Relaxed point defects in YGaSc8S10 (P-1)

Each is one defect in a periodic cell, named by the atoms that it adds and removes. Nearby atoms may have rearranged, and its site needn't be the most stable one. Unless it was free, the lattice is the bulk crystal's, which may come from another functional.

One interstitial He atom (Ga3HeS30Sc24Y3), relaxed in r2SCAN with the lattice free:
61
Lattice="7.6039 6.3519 -0.0062 6.5794 -1.1035 -9.8241 -11.9699 6.3482 -0.0001" pbc="T T T"
S 5.325 1.257 -9.375
S -0.092 7.616 -9.365
S 6.434 7.615 -9.371
Sc -2.116 3.562 -8.941
Sc 4.397 3.572 -8.944
Sc 10.933 3.574 -8.945
S -3.152 5.912 -8.499
S 3.358 5.941 -8.495
S 9.881 5.938 -8.497
He 7.633 1.973 -8.065
S -0.01 4.364 -7.542
S 6.499 4.394 -7.541
S 1.069 10.718 -7.547
Sc 4.373 0.398 -7.116
Sc -1.063 6.748 -7.118
Sc 5.455 6.76 -7.123
S 3.327 2.747 -6.696
S -2.097 9.104 -6.685
S 4.405 9.1 -6.7
Sc -4.317 5.075 -6.261
Sc 2.207 5.079 -6.265
Sc 8.732 5.082 -6.266
S 1.08 7.43 -5.774
S 7.603 7.435 -5.776
S -5.46 7.42 -5.746
Sc -1.051 3.445 -5.333
Sc 5.472 3.447 -5.335
Sc 0.035 9.797 -5.333
Ga -2.17 5.803 -4.917
Ga 4.357 5.807 -4.923
Ga 10.879 5.805 -4.918
Sc 2.158 1.811 -4.496
Sc -3.286 8.16 -4.494
Sc 3.239 8.163 -4.501
S -5.414 4.173 -4.056
S 1.109 4.176 -4.062
S 7.632 4.178 -4.064
Sc -6.55 6.523 -3.558
Sc -0.021 6.528 -3.571
Sc 6.504 6.532 -3.573
S -2.221 2.51 -3.135
S 4.306 2.51 -3.138
S -1.14 8.859 -3.137
Sc -3.271 4.856 -2.713
Sc 3.259 4.861 -2.726
Sc -2.193 11.205 -2.717
S 1.119 0.891 -2.287
S -4.327 7.239 -2.288
S 2.194 7.241 -2.296
S -7.698 5.662 -1.337
S -1.174 5.663 -1.341
S 5.352 5.668 -1.346
Sc -8.739 8.031 -0.896
Sc -2.219 8.032 -0.895
Sc 4.293 8.032 -0.903
S -4.252 3.989 -0.47
S 2.294 3.999 -0.495
S -3.168 10.336 -0.473
Y -5.459 6.354 -0.003
Y 1.064 6.355 -0.01
Y 7.59 6.352 -0.011
